Relaxed structures: amorphous SiO2/HfO2 with an oxide layer of 75% In and 25% Po

Each slab has the added oxide between SiO2 below and HfO2 above. Learned potentials melted, quenched and relaxed it. DFT then relaxed only its middle, for up to 12 steps.

A slab (Hf24In6O109Po2Si24), relaxed in r2SCAN:
165
Lattice="10.5 0 0 0 10.5 0 0 0 29" pbc="T T F"
O 7.79 6.24 5.19
O 4.939 6.402 5.242
O 10.41 6.859 5.18
O 6.233 4.165 5.415
O 9.533 4.225 5.52
O 2.525 7.428 5.565
O 0.733 9.463 5.551
O 2.498 0.951 5.73
Si 6.339 5.727 5.745
O 10.414 1.648 5.836
O 7.831 2.153 5.812
Si 9.263 5.832 5.772
Si 0.988 7.881 5.9
O 5.089 1.95 5.974
Si 1.001 0.464 6.178
Si 9.294 2.764 6.246
Si 6.422 2.822 6.282
Si 3.802 6.824 6.357
Si 3.625 1.691 6.641
O 2.949 3.075 7.128
O 4.55 7.909 7.322
O 3.467 5.588 7.39
O 6.349 5.993 7.352
O 9.305 6.053 7.397
O 0.857 7.606 7.503
O 1.061 4.887 7.739
O 0.977 0.293 7.784
O 7.126 8.416 7.827
O 3.947 0.714 7.875
O 9.174 3.035 7.869
O 6.599 3.22 7.869
Si 2.572 4.368 8.002
Si 0.24 6.236 8.132
Si 5.906 7.375 8.057
O 9.079 9.995 8.515
O 6.504 0.295 8.62
Si 7.905 3.385 8.847
Si 7.565 9.588 8.846
Si 4.962 0.53 9.097
Si 0.087 10.297 9.063
O 2.722 4.082 9.569
O 5.663 7.174 9.64
O 7.864 4.816 9.654
O 0.162 6.326 9.721
O 4.458 9.699 9.862
O 0.754 9.144 10.004
O 4.788 1.763 10.143
O 8.208 2.341 10.057
O 10.454 0.929 10.163
O 7.429 9.016 10.367
O 0.248 3.324 10.482
Si 9.645 2.146 10.81
Si 1.782 3.701 10.843
Si 6.437 7.837 10.905
Si 7.921 5.218 11.243
Si 0.291 6.028 11.307
Si 4.133 9.394 11.413
O 2.573 2.472 11.541
O 2.783 8.559 11.541
Si 4.079 1.854 11.61
O 7.282 6.667 11.583
Si 1.182 8.839 11.553
O 1.574 5.087 11.684
O 9.431 5.331 11.806
O 0.473 7.457 12.02
O 5.373 8.487 11.961
O 7.151 4.102 12.087
O 4.029 0.321 12.2
O 9.324 1.902 12.346
O 4.954 2.773 12.558
O 0.917 9.874 12.779
Si 6.025 3.798 13.187
O 5.241 5.202 13.507
In 0.032 1.112 13.706
O 1.327 2.525 14.283
O 6.597 3.154 14.53
O 2.665 7.346 14.612
In 1.41 8.998 14.81
O 6.445 7.907 14.859
Po 5.068 6.208 15.246
O 10.29 7.511 15.179
In 5.198 9.448 15.327
In 1.333 6.077 15.396
O 10.487 10.417 15.382
O 3.254 9.895 15.546
O 3.883 2.188 15.589
O 6.55 0.371 15.823
In 8.349 7.464 15.832
Hf 5.717 2.223 16.028
Hf 2.07 2.989 15.955
O 3.239 4.834 16.045
O 6.914 5.633 15.954
O 0.346 4.462 16.071
O 1.653 1.397 17.301
O 8.462 8.944 17.505
In 10.244 10.489 17.486
O 8.47 1.13 17.637
O 5.572 3.603 17.562
O 8.757 6.353 17.634
O 5.301 8.947 17.571
O 1.598 6.387 17.67
O 1.44 9.162 17.683
O 5.221 1.099 17.812
O 5.059 6.21 17.76
Po 3.222 10.408 17.785
O 8.631 3.85 17.867
O 1.736 3.821 18.004
Hf 10.365 5.017 18.044
Hf 6.989 5.133 18.041
Hf 6.914 10.399 18.05
Hf 3.293 5.237 18.165
Hf 5.135 7.744 19.246
O 10.395 1.277 19.295
Hf 8.637 2.409 19.288
Hf 5.191 2.498 19.342
Hf 1.512 7.805 19.267
Hf 8.703 7.773 19.279
O 3.314 1.416 19.445
Hf 1.54 2.372 19.361
O 6.922 6.631 19.42
O 10.383 6.538 19.508
O 3.313 6.701 19.538
O 6.907 1.321 19.602
O 3.4 9.146 19.644
O 3.643 3.964 19.714
O 6.902 9.133 19.705
O 10.306 9.061 19.732
O 10.387 3.811 19.751
O 6.85 3.893 19.758
O 1.645 2.734 21.4
O 5.143 2.733 21.4
O 8.644 2.733 21.401
O 1.642 7.983 21.402
O 5.144 7.984 21.404
O 8.644 7.984 21.404
O 1.645 0.009 21.596
O 5.147 0.008 21.596
O 8.644 0.007 21.601
O 1.647 5.259 21.593
O 5.144 5.258 21.597
O 8.645 5.257 21.6
Hf 3.395 4.144 21.885
Hf 6.893 4.145 21.885
Hf 10.396 4.145 21.884
Hf 3.394 9.396 21.885
Hf 6.894 9.394 21.89
Hf 10.395 9.394 21.888
Hf 1.646 1.481 22.983
Hf 5.145 1.479 22.984
Hf 8.645 1.48 22.985
Hf 1.646 6.729 22.984
Hf 5.144 6.729 22.986
Hf 8.646 6.729 22.986
O 3.396 0.333 23.41
O 6.894 0.332 23.415
O 10.395 0.332 23.411
O 3.394 2.773 23.357
O 6.891 2.771 23.356
O 10.395 2.771 23.355
O 3.395 5.582 23.413
O 6.893 5.583 23.41
O 10.398 5.58 23.409
O 3.391 8.023 23.355
O 6.894 8.022 23.361
O 10.395 8.019 23.358

A slab (Hf24In6O109Po2Si24), relaxed in r2SCAN:
165
Lattice="10.5 0 0 0 10.5 0 0 0 29" pbc="T T F"
O 7.074 5.351 5.224
O 8.519 3.264 5.295
O 4.987 6.878 5.384
O 9.658 9.838 5.416
O 0.181 1.954 5.564
O 0.359 4.674 5.576
O 10.15 7.222 5.587
O 5.812 2.971 5.663
O 3.707 4.437 5.699
O 2.232 6.563 5.654
O 7.643 7.976 5.665
Si 7.146 3.866 5.893
Si 6.57 6.749 5.875
Si 9.993 3.36 5.987
Si 3.713 6.039 6.047
Si 9.18 8.419 6.092
Si 0.029 0.477 6.215
Si 0.732 6.16 6.156
O 3.584 1.677 6.307
Si 4.358 3.107 6.396
O 1.559 10.446 6.424
Si 2.772 0.63 7.266
O 7.267 3.893 7.518
O 6.54 6.491 7.463
O 9.819 3.483 7.598
O 9.779 0.637 7.66
O 3.912 6.239 7.651
O 9.44 8.628 7.711
O 0.684 6.24 7.786
O 3.672 9.899 7.868
O 4.418 3.445 7.967
O 2.139 1.494 8.494
Si 8.556 4.02 8.472
Si 5.299 6.483 8.475
Si 9.726 9.904 8.736
O 8.817 5.601 8.795
Si 10.342 6.091 9.14
O 5.116 7.931 9.131
Si 4.015 9.112 9.225
Si 4.44 3.85 9.519
O 5.324 5.245 9.569
O 0.563 10.258 9.659
O 8.361 3.134 9.788
O 2.584 8.69 9.798
O 8.515 9.863 9.775
Si 1.404 1.17 9.933
O 0.44 4.857 10.001
O 2.913 3.987 10.077
O 0.15 7.43 10.051
O 4.732 10.115 10.241
O 0.242 2.171 10.52
O 4.938 2.61 10.454
O 2.489 6.38 10.691
Si 1.662 7.766 10.722
Si 1.836 4.916 10.826
Si 9.234 2.555 11.012
O 2.591 1.262 11.066
Si 8.343 10.138 11.366
O 8.505 1.239 11.623
Si 4.015 1.922 11.646
O 6.857 9.643 11.684
Si 5.275 9.86 11.736
O 1.469 8.267 12.226
O 9.125 3.582 12.262
O 4.857 0.754 12.436
O 1.418 4.69 12.36
O 4.569 8.56 12.448
O 9.389 9.478 12.372
O 3.883 3 12.82
In 10.267 7.831 13.171
In 2.606 4.112 13.827
Hf 8.462 4.325 13.949
O 9.369 6.112 13.857
Si 5 8.128 13.964
O 5.56 6.616 14.118
O 6.191 9.221 14.182
Po 10.13 1.273 14.44
O 1.423 2.404 14.44
O 6.583 3.639 14.423
O 8.777 8.618 14.878
O 9.34 2.991 15.071
O 3.884 8.36 15.123
O 7.803 0.561 15.179
O 0.702 7.248 15.233
Si 7.419 9.451 15.16
O 3.536 5.099 15.41
Hf 5.853 5.237 15.539
In 6.135 1.855 15.664
O 7.794 5.614 15.7
O 0.634 0.33 15.935
O 4.334 0.841 15.904
Hf 9.346 6.944 15.925
In 2.605 7 15.912
In 2.458 1.603 16.01
O 6.866 8.931 16.607
O 5.42 3.508 16.792
O 5.473 5.989 17.47
O 2.473 3.134 17.557
O 9.848 5.951 17.623
O 9.493 8.445 17.574
O 2.412 8.49 17.574
O 6.361 0.808 17.695
O 9.951 2.973 17.654
Po 4.262 9.79 17.74
O 2.453 0.475 17.817
O 2.455 5.83 17.782
O 9.478 0.424 18.046
Hf 4.076 4.42 17.976
Hf 0.661 9.75 18.063
Hf 7.843 9.81 18.146
In 0.733 4.422 18.151
O 4.407 8.109 19.193
O 7.548 8.157 19.24
Hf 9.532 2.051 19.29
Hf 6.051 6.754 19.321
Hf 9.457 6.995 19.299
Hf 2.486 1.863 19.407
Hf 6.155 1.887 19.41
O 4.34 2.947 19.356
O 7.733 2.955 19.416
Hf 2.47 7.149 19.355
O 0.719 8.251 19.469
O 4.281 0.367 19.641
O 0.883 0.403 19.754
O 0.9 2.982 19.798
O 4.249 5.598 19.768
O 7.792 5.749 19.79
O 0.775 5.772 19.826
O 7.615 0.36 19.875
O 6.03 1.549 21.45
O 6.029 6.8 21.447
O 9.53 6.801 21.447
O 2.525 1.553 21.45
O 9.527 1.552 21.453
O 2.524 6.803 21.452
O 2.528 4.274 21.647
O 6.028 4.272 21.64
O 9.529 4.272 21.649
O 2.527 9.525 21.649
O 6.029 9.521 21.643
O 9.527 9.524 21.644
Hf 0.776 0.139 21.936
Hf 4.279 0.137 21.932
Hf 7.778 0.139 21.934
Hf 0.778 5.389 21.935
Hf 4.278 5.388 21.931
Hf 7.779 5.387 21.93
Hf 2.528 2.801 23.036
Hf 6.028 2.802 23.033
Hf 9.527 2.801 23.039
Hf 6.028 8.05 23.033
Hf 2.527 8.052 23.037
Hf 9.527 8.05 23.033
O 0.777 1.507 23.41
O 4.277 1.505 23.405
O 7.778 1.506 23.409
O 0.776 6.756 23.41
O 4.28 6.754 23.405
O 7.779 6.756 23.403
O 0.778 3.949 23.463
O 4.279 3.947 23.458
O 7.774 3.949 23.46
O 0.775 9.199 23.461
O 4.279 9.196 23.459
O 7.777 9.198 23.46

A slab (Hf24In6O109Po2Si24), relaxed in r2SCAN:
165
Lattice="10.5 0 0 0 10.5 0 0 0 29" pbc="T T F"
O 1.726 0.815 5.195
O 8.563 4.352 5.249
O 8.873 7.211 5.329
O 9.904 9.843 5.316
O 4.494 1.259 5.394
O 7.326 1.817 5.519
O 9.898 2.016 5.553
O 2.766 3.223 5.577
O 5.592 3.574 5.801
Si 0.227 0.651 5.858
Si 2.967 1.622 5.888
Si 8.563 2.838 5.935
Si 8.208 5.837 5.905
O 6.58 5.995 5.858
Si 5.797 2.002 6.062
O 1.761 5.754 6.081
Si 9.53 8.482 6.144
Si 2.728 4.519 6.53
Si 5.654 4.928 6.666
O 0.451 7.987 6.698
O 4.114 5.325 6.792
Si 1.43 6.865 7.232
O 8.553 8.902 7.357
O 0.432 0.506 7.473
O 2.876 1.287 7.482
O 8.455 3.114 7.548
O 8.64 5.703 7.476
O 5.712 1.647 7.633
O 4.446 9.742 7.641
O 2.188 3.916 7.946
O 2.737 7.598 7.863
O 6.353 4.644 8.112
Si 7.969 4.474 8.323
Si 5.35 0.323 8.462
Si 1.719 0.686 8.457
O 0.811 6.047 8.484
Si 3.515 8.779 8.564
O 6.681 10.021 8.775
Si 8.082 9.222 8.855
O 2.31 9.776 9.088
Si 1.456 4.729 9.188
O 4.613 8.016 9.506
O 1.477 1.715 9.638
O 9.258 10.108 9.553
O 7.443 7.942 9.696
O 4.709 0.66 9.926
O 8.236 4.206 9.869
O 0.284 3.925 9.967
O 2.487 5.21 10.364
Si 5.958 7.932 10.42
Si 9.416 3.522 10.743
Si 9.564 0.267 11.025
O 9.294 1.899 10.979
O 5.925 6.583 11.348
Si 4.878 0.067 11.454
In 2.091 1.579 11.501
O 5.726 9.178 11.46
O 0.567 0.082 11.66
O 2.606 7.621 11.721
Si 2.387 6.023 11.781
O 8.662 9.745 11.902
O 3.318 10.387 12.002
O 9.108 7.07 12.091
O 9.336 4.313 12.157
O 5.559 1.123 12.43
O 0.936 5.755 12.432
Si 9.847 5.747 12.733
O 3.579 5.469 12.779
In 1.705 9.117 12.753
Si 8.9 8.485 12.888
O 2.583 2.392 13.25
Po 5.152 6.676 13.236
O 10.299 8.704 13.735
O 7.539 8.489 13.804
O 8.472 0.854 13.98
In 4.399 1.409 14.08
O 6.076 5.161 14.063
O 9.605 5.896 14.306
O 4.818 9.687 14.651
O 2.201 9.234 14.849
O 0.322 0.839 15.094
Si 9.393 1.608 15.098
O 6.048 2.238 15.074
O 9.857 3.155 15.058
Po 7.179 10.133 15.075
In 1.629 2.612 15.164
O 1.546 4.659 15.483
O 3.817 7.365 15.53
Si 3.67 9.024 15.615
O 3.28 1.585 15.766
Hf 6.147 4.018 15.756
In 0.214 9.29 15.76
Hf 10.052 5.023 15.975
O 7.924 4.962 16.312
O 8.571 8.939 16.25
O 8.498 1.28 16.421
O 4.4 4.625 16.44
Hf 2.869 5.859 16.458
O 0.663 6.599 16.885
O 3.732 9.57 17.131
O 1.425 2.628 17.483
O 0.91 10.065 17.549
In 2.649 0.874 17.598
O 6.49 10.058 17.721
O 6.698 3.126 17.831
O 6.353 6.611 18.03
O 9.775 4.374 18.088
Hf 7.699 8.313 18.137
Hf 7.821 1.166 18.3
Hf 7.867 5.125 18.331
O 2.835 6.488 18.321
O 9.04 6.849 18.64
O 8.793 9.825 18.882
O 4.201 1.33 18.957
Hf 0.745 6.572 18.962
O 9.486 1.703 19.186
Hf 0.507 3.046 19.167
Hf 5.124 9.971 19.342
Hf 5.284 3.069 19.395
Hf 4.765 6.586 19.419
Hf 0.168 10.201 19.39
O 4.202 4.652 19.475
O 4.021 8.411 19.646
O 1.464 1.247 19.811
O 1.262 4.832 19.829
O 1.031 8.358 19.77
O 6.612 8.459 19.837
O 6.573 1.288 19.872
O 6.792 4.643 19.906
O 0.164 3.059 21.476
O 5.413 3.06 21.482
O 0.162 6.561 21.478
O 5.411 6.562 21.483
O 0.161 10.059 21.477
O 5.41 10.06 21.483
O 2.692 3.061 21.676
O 7.94 3.061 21.68
O 2.69 6.56 21.677
O 7.939 6.563 21.68
O 2.689 10.061 21.677
O 7.938 10.061 21.68
Hf 1.578 1.311 21.96
Hf 6.827 1.312 21.968
Hf 1.579 4.809 21.961
Hf 6.829 4.811 21.966
Hf 1.577 8.31 21.961
Hf 6.825 8.312 21.97
Hf 4.164 3.059 23.067
Hf 9.416 3.06 23.064
Hf 4.162 6.559 23.067
Hf 9.415 6.561 23.064
Hf 4.161 10.06 23.067
Hf 9.414 10.06 23.064
O 0.209 1.311 23.432
O 5.458 1.31 23.439
O 0.21 4.808 23.432
O 5.459 4.81 23.437
O 0.209 8.311 23.435
O 5.457 8.31 23.442
O 3.017 1.311 23.49
O 8.269 1.311 23.493
O 3.018 4.81 23.491
O 8.27 4.813 23.492
O 3.017 8.31 23.489
O 8.27 8.312 23.493

A slab (Hf24In6O109Po2Si24), relaxed in r2SCAN:
165
Lattice="10.5 0 0 0 10.5 0 0 0 29" pbc="T T F"
O 9.453 1.031 5.267
O 2.692 1.472 5.279
O 0.976 9.902 5.259
O 3.265 4.152 5.501
O 4.354 6.725 5.525
O 9.105 8.671 5.465
O 3.424 9.337 5.452
O 8.498 3.562 5.648
Si 9.963 10.041 5.778
O 0.69 3.065 5.897
O 5.934 4.643 5.937
Si 2.359 10.477 5.874
Si 2.338 2.895 6.029
O 8.193 6.123 5.992
Si 9.647 2.476 6.062
Si 4.397 5.188 6.14
Si 4.208 8.184 6.272
Si 7.524 4.675 6.377
Si 8.807 7.499 6.598
O 5.645 8.907 6.55
O 9.979 10.101 7.4
O 2.252 0.192 7.506
O 10.143 7.243 7.462
O 9.347 2.107 7.625
O 2.799 2.696 7.586
O 3.351 7.867 7.625
O 3.961 5.355 7.708
O 7.769 8.031 7.705
Si 6.704 9.219 7.735
O 7.481 0.161 7.752
O 7.533 4.379 7.963
Si 9.003 0.622 8.182
Si 2.952 1.328 8.45
Si 3.072 6.487 8.46
O 1.5 6.109 8.594
O 4.458 0.77 8.714
Si 10.483 6.448 8.806
O 9.721 5.065 9.014
O 5.962 9.285 9.233
Si 8.198 4.676 9.399
O 9.164 0.451 9.784
Si 5.373 0.173 9.889
O 2.275 1.351 9.929
O 3.764 6.666 9.898
O 10.289 7.345 10.149
O 8.239 3.269 10.191
O 7.457 5.847 10.194
O 6.475 1.281 10.285
Si 7.357 2.337 11.14
O 4.302 0.067 11.163
Si 3.139 1.277 11.308
In 7.524 7.489 11.322
Si 8.906 0.029 11.354
O 3.923 2.694 11.367
O 7.636 9.517 11.54
Si 0.098 6.854 11.674
O 0.522 5.303 11.889
Po 3.785 6.821 11.902
O 6.438 3.281 12.035
O 5.559 7.735 11.992
O 8.337 1.439 12.121
O 10.212 10.03 12.081
O 4.596 5.042 12.334
Si 4.886 3.451 12.434
O 9.242 7.239 12.54
O 1.294 7.638 12.482
O 2.267 1.031 12.623
In 10.318 8.82 13.748
O 4.687 2.746 13.845
Po 5.63 9.465 13.847
In 1.058 5.615 13.856
Si 1.521 0.961 14.084
O 0.06 1.647 14.136
O 4.01 7.456 14.253
O 1.508 9.883 14.523
O 6.502 0.76 14.624
O 3.012 5.118 14.63
O 6.929 8.265 14.622
Hf 8.613 1.565 14.738
O 8.966 9.998 14.942
O 5.816 5.407 15.027
O 2.541 1.7 15.149
O 7.6 3.399 15.122
Si 4.303 6.021 15.118
O 0.58 7.238 15.164
O 0.296 4.489 15.355
Hf 4.646 1.647 15.466
O 4.376 9.943 15.587
In 2.555 8.433 15.658
Si 7.189 4.821 15.771
O 8.347 5.96 15.886
In 2.05 3.616 16.083
Hf 8.007 8.847 16.334
O 4.119 3.344 16.491
O 9.116 1.72 16.614
O 4.071 6.575 16.606
Hf 10.219 6.032 16.854
O 6.294 8.157 17.265
O 5.45 1.393 17.393
O 6.665 4.684 17.437
O 9.374 7.943 17.395
O 1.747 8.125 17.468
O 7.453 10.339 17.517
O 0.969 2.154 17.589
O 9.416 4.188 17.565
O 1.499 5.065 17.577
Si 9.893 2.63 17.684
Hf 5.34 9.869 18.053
Hf 5.396 6.599 18.189
Hf 5.117 3.212 18.275
O 3.377 10.41 18.449
O 4.258 5.059 18.867
O 4.406 8.108 18.986
O 9.133 2.438 19.137
O 9.448 6.055 19.116
Hf 2.067 1.301 19.249
O 3.525 2.676 19.23
Hf 8.065 4.595 19.239
Hf 2.433 8.45 19.232
Hf 7.919 0.798 19.301
Hf 2.326 4.706 19.349
In 8.998 7.972 19.582
O 6.616 3.018 19.685
O 6.786 6.245 19.663
O 9.15 9.953 19.715
O 1.637 6.571 19.832
O 1.28 10.003 19.85
O 6.217 10.203 19.789
O 1.176 3.096 19.906
O 2.527 8.221 21.448
O 2.528 1.223 21.453
O 7.779 1.222 21.454
O 2.528 4.716 21.451
O 7.777 4.718 21.456
O 7.776 8.22 21.453
O 0 1.225 21.649
O 5.25 1.217 21.642
O 5.25 4.714 21.647
O 10.498 4.72 21.647
O 5.249 8.216 21.645
O 10.499 8.221 21.649
Hf 1.118 2.973 21.937
Hf 6.368 2.967 21.935
Hf 1.113 6.47 21.932
Hf 6.364 6.466 21.936
Hf 1.115 9.973 21.935
Hf 6.365 9.968 21.935
Hf 3.782 1.216 23.036
Hf 9.031 1.222 23.04
Hf 3.779 4.714 23.036
Hf 9.03 4.719 23.039
Hf 3.777 8.216 23.034
Hf 9.027 8.219 23.039
O 2.487 2.971 23.412
O 7.736 2.97 23.412
O 2.483 6.471 23.404
O 7.732 6.473 23.411
O 2.484 9.967 23.408
O 7.734 9.97 23.411
O 4.929 2.963 23.461
O 10.179 2.973 23.465
O 4.924 6.464 23.46
O 10.175 6.469 23.461
O 4.926 9.966 23.458
O 10.176 9.972 23.46

A slab (Hf24In6O109Po2Si24), relaxed in r2SCAN:
165
Lattice="10.5 0 0 0 10.5 0 0 0 29" pbc="T T F"
O 9.097 1.572 5.202
O 8.231 4.339 5.29
O 7.171 6.848 5.292
O 8.261 9.441 5.348
O 0.413 10.182 5.591
Si 9.341 0.075 5.853
O 3.192 10.084 5.943
Si 8.939 3.014 5.994
O 5.529 4.785 5.962
Si 7.1 5.345 5.972
Si 7.196 8.347 5.98
O 5.653 8.899 5.998
O 5.599 0.946 6.176
O 2.897 3.779 6.415
O 10.487 3.394 6.505
Si 4.717 10.113 6.563
Si 1.708 10.411 6.575
O 1.726 1.472 7.013
O 7.702 2.66 7.017
Si 4.393 4.19 7.021
Si 1.526 3.075 7.079
Si 6.295 1.896 7.314
O 9.164 0.213 7.471
O 7.541 5.536 7.532
O 7.702 8.119 7.509
O 5.116 2.912 7.717
O 1.435 9.415 7.831
O 4.487 10.1 8.172
O 4.138 5.215 8.254
O 6.744 0.899 8.506
Si 7.386 6.855 8.476
O 1.603 3.578 8.612
Si 8.28 0.438 8.791
O 5.848 6.997 8.975
Si 1.45 9.374 9.448
O 8.609 6.839 9.473
O 8.834 1.687 9.63
Si 4.897 5.836 9.612
O 0.42 8.169 9.678
O 8.56 9.556 9.68
Si 4.344 9.988 9.811
Si 9.349 8.151 10.039
O 2.963 9.1 9.993
Si 1.628 3.655 10.195
O 0.892 0.152 10.32
O 6.067 5.087 10.476
O 4.015 0.854 10.645
O 5.631 9.344 10.588
O 3.056 3.181 10.746
O 1.429 5.15 10.735
O 3.775 6.291 10.716
O 0.488 2.722 10.796
Si 8.259 1.846 11.144
O 6.974 0.916 11.374
Si 0.419 1.256 11.428
O 5.483 2.892 11.422
O 7.971 3.403 11.407
Si 4.064 2.216 11.545
O 9.331 7.749 11.572
Si 6.51 4.079 11.672
Si 2.516 5.878 11.691
Si 6.371 10.018 11.917
O 9.427 1.172 12.036
O 1.649 7.06 12.401
O 7.662 9.323 12.615
O 1.395 1.186 12.712
Si 9.075 8.583 12.885
O 2.965 4.968 12.99
O 5.185 10.159 12.993
O 3.82 2.213 13.169
O 6.566 4.594 13.205
Po 2.005 9.155 13.232
O 10.479 9.409 13.159
O 9.718 4.663 14.039
O 8.941 7.517 14.057
In 0.657 6.1 14.316
Si 1.264 1.335 14.376
Po 3.515 3.749 14.587
Hf 7.953 4.346 14.69
O 2.261 0.099 14.756
O 2.016 7.911 14.771
In 5.301 0.149 14.949
O 10.291 1.138 14.919
O 1.781 2.797 14.895
O 7.823 2.452 15.298
O 7.293 9.701 15.448
O 2.121 5.526 15.763
Hf 8.636 0.701 15.939
O 4.547 8.957 15.873
O 4.893 1.929 15.994
O 7.505 5.796 16.008
Hf 8.516 7.734 15.987
O 4.759 5.837 16.128
O 10.172 6.581 16.152
Hf 3.423 7.309 16.199
O 9.624 9.298 16.597
O 1.973 7.543 17.64
O 7.053 0.587 17.67
O 9.39 1.32 17.672
Hf 0.674 5.745 17.664
Hf 5.998 5.872 17.682
O 7.276 7.695 17.709
In 5.857 9.286 17.745
O 6.519 3.906 17.823
Hf 5.642 2.074 17.899
O 1.788 3.948 17.892
O 1.479 0.705 18.016
O 9.766 4.293 18.103
O 4.641 7.626 18.095
In 0.567 9.199 18.117
Hf 0.35 2.485 18.422
O 4.552 0.178 18.467
O 10.002 7.089 18.713
O 4.44 5.366 19.029
O 4.08 2.49 19.059
Hf 2.916 0.691 19.403
Hf 8.324 0.68 19.42
In 8.125 3.969 19.389
Hf 3.016 4.139 19.477
In 3.138 7.416 19.487
Hf 8.348 7.773 19.515
O 9.522 9.544 19.509
O 7.256 5.931 19.739
O 6.865 2.202 19.842
O 2.054 9.302 19.838
O 9.547 2.291 19.925
O 1.747 5.811 19.852
O 6.98 9.373 19.875
O 1.732 2.374 19.983
O 2.932 0.591 21.562
O 8.184 0.598 21.569
O 2.935 4.095 21.563
O 8.185 4.088 21.568
O 2.934 7.593 21.567
O 8.184 7.593 21.567
O 0.405 0.592 21.757
O 5.656 0.594 21.758
O 0.407 4.094 21.759
O 5.657 4.092 21.761
O 0.405 7.593 21.761
O 5.658 7.592 21.762
Hf 1.521 2.343 22.044
Hf 1.522 5.844 22.049
Hf 1.522 9.343 22.047
Hf 6.771 9.344 22.049
Hf 6.774 2.343 22.054
Hf 6.771 5.842 22.051
Hf 4.185 0.591 23.147
Hf 4.185 4.091 23.15
Hf 9.437 0.592 23.152
Hf 9.437 4.092 23.152
Hf 4.186 7.591 23.151
Hf 9.436 7.592 23.151
O 2.891 2.344 23.517
O 8.142 2.346 23.531
O 2.891 5.843 23.524
O 8.142 5.844 23.524
O 2.891 9.347 23.522
O 8.141 9.346 23.522
O 0.085 2.341 23.573
O 5.332 2.34 23.576
O 0.083 5.842 23.575
O 5.332 5.841 23.576
O 0.083 9.343 23.575
O 5.332 9.342 23.573

A slab (Hf24In6O109Po2Si24), relaxed in r2SCAN:
165
Lattice="10.5 0 0 0 10.5 0 0 0 29" pbc="T T F"
O 8.244 7.063 5.043
O 8.393 4.509 5.053
O 7.973 9.884 5.128
O 0.347 5.81 5.264
O 7.394 2.097 5.395
O 5.726 4.216 5.528
O 3.001 4.612 5.557
Si 9.213 5.822 5.579
O 9.852 1.128 5.731
Si 7.237 3.66 5.832
Si 8.248 0.815 5.904
Si 8.273 8.459 5.885
O 0.649 3.451 5.975
Si 1.443 4.853 6.068
O 4.195 2.248 6.164
Si 4.308 3.884 6.251
O 9.821 8.393 6.321
Si 0.405 1.994 6.611
O 1.873 1.411 6.862
O 1.326 9.439 7.131
O 9.158 5.789 7.206
Si 3.43 1.327 7.252
O 7.431 8.527 7.3
O 7.485 3.846 7.445
O 3.8 10.243 7.356
O 7.784 0.582 7.458
O 1.698 5.361 7.598
Si 0.031 8.687 7.724
O 4.382 4.26 7.855
O 3.086 7.684 7.919
O 10.147 2.132 8.007
Si 2.68 9.255 7.979
Si 8.338 4.94 8.302
Si 7.905 9.722 8.338
Si 1.965 6.646 8.537
O 0.535 7.417 8.594
O 3.798 1.893 8.724
O 9.495 9.501 8.668
O 1.772 3.402 9.015
Si 3.43 3.447 8.999
Si 0.172 3.091 9.209
O 9.646 4.356 9.159
O 7.444 5.609 9.478
O 2.333 9.613 9.526
O 7.151 9.951 9.729
O 2.381 6.232 10.057
O 3.806 4.09 10.43
O 10.443 2.382 10.598
O 0.356 8.48 10.994
Si 1.656 9.409 11.002
Si 7.184 5.43 11.116
Si 2.846 5.124 11.221
Si 7.599 10.426 11.245
O 9.179 0.199 11.269
Po 10.448 6.456 11.282
O 6.571 3.964 11.438
O 1.273 0.363 11.593
O 6.898 1.323 11.648
O 6.308 6.695 11.633
Si 10.366 1.188 11.671
O 1.397 4.563 11.708
O 8.606 5.646 11.904
O 2.798 8.72 11.923
O 7.307 9.141 12.155
Si 6.335 2.648 12.429
O 3.575 5.746 12.504
O 4.755 2.288 12.69
Si 6.537 7.861 12.782
O 10.225 1.931 13.082
O 5.064 8.424 13.135
O 0.262 6.772 13.154
Si 3.512 8.648 13.349
In 0.907 3.657 13.573
O 6.954 2.954 13.881
Si 3.466 5.889 14.148
O 7.285 7.337 14.107
O 2.146 1.984 14.216
Hf 4.085 1.383 14.305
O 3.154 9.943 14.252
O 9.738 4.415 14.432
In 9.076 6.341 14.408
O 2.963 7.461 14.374
O 9.548 9.924 14.58
O 2.341 4.868 14.71
In 0.457 0.853 14.826
O 4.928 5.709 14.788
O 5.486 0.337 15.271
In 5.877 3.864 15.391
O 4.184 2.81 15.702
O 7.471 5.111 15.86
O 10.072 7.232 15.987
O 0.429 2.603 16.161
In 9.159 3.723 16.286
Hf 2.838 8.983 16.261
Hf 9.333 9.067 16.326
O 4.875 8.165 16.362
O 1.073 9.995 16.353
In 2.361 3.663 16.511
Hf 6.125 6.585 16.583
O 8.031 0.343 16.948
O 7.399 8.287 16.861
Hf 5.936 9.948 16.94
O 4.965 5.163 17.416
O 2.19 7.795 17.63
O 3.807 10.051 17.618
O 9.89 5.037 17.73
O 2.584 2.211 17.995
O 2.144 5.118 18.03
O 5.724 1.245 18.082
O 8.124 3.028 18.081
Hf 0.475 6.733 18.216
O 9.796 8.421 18.236
O 7.193 6.212 18.41
Po 0.677 1.421 18.525
Hf 7.677 1.082 18.72
O 6.939 9.701 19.032
Hf 8.429 4.806 19.121
Hf 3.812 5.086 19.112
Hf 3.987 1.295 19.179
Hf 7.954 7.995 19.2
O 9.484 0.314 19.427
O 1.955 0.107 19.496
Hf 3.006 8.656 19.454
O 4.279 6.968 19.577
O 4.553 3.236 19.659
O 0.217 2.904 19.814
O 9.507 6.394 19.779
O 1.363 7.412 19.98
O 4.49 10.078 20.07
O 6.785 7.465 20.806
O 8.992 8.596 20.956
O 8.418 4.344 21.072
O 3.352 4.941 21.294
O 5.983 1.559 21.403
O 8.69 1.663 21.431
O 5.88 5.006 21.412
O 3.419 8.411 21.418
Hf 9.777 10.471 21.368
O 3.369 1.561 21.454
O 0.598 5.033 21.637
Hf 10.428 7.03 21.619
Hf 4.86 3.287 21.789
Hf 4.966 6.821 21.819
Hf 10.027 3.231 21.896
O 0.67 1.375 21.961
Hf 4.766 0 22.132
O 0.691 8.978 22.167
Hf 7.541 8.242 22.491
O 5.565 8.769 22.621
Hf 7.452 4.934 22.815
O 8.845 6.666 22.827
Hf 2.146 5.036 22.939
O 8.28 10.142 22.93
Hf 7.32 1.621 22.968
Hf 2.245 1.757 23.1
Hf 2.386 8.383 23.076
O 3.493 3.357 23.33
O 6.213 3.373 23.298
O 3.571 6.649 23.338
O 6.415 6.608 23.317
O 8.689 3.29 23.449
O 1.116 6.792 23.38
O 1.015 3.366 23.502
O 2.947 10.338 23.525
O 5.703 0.677 23.707
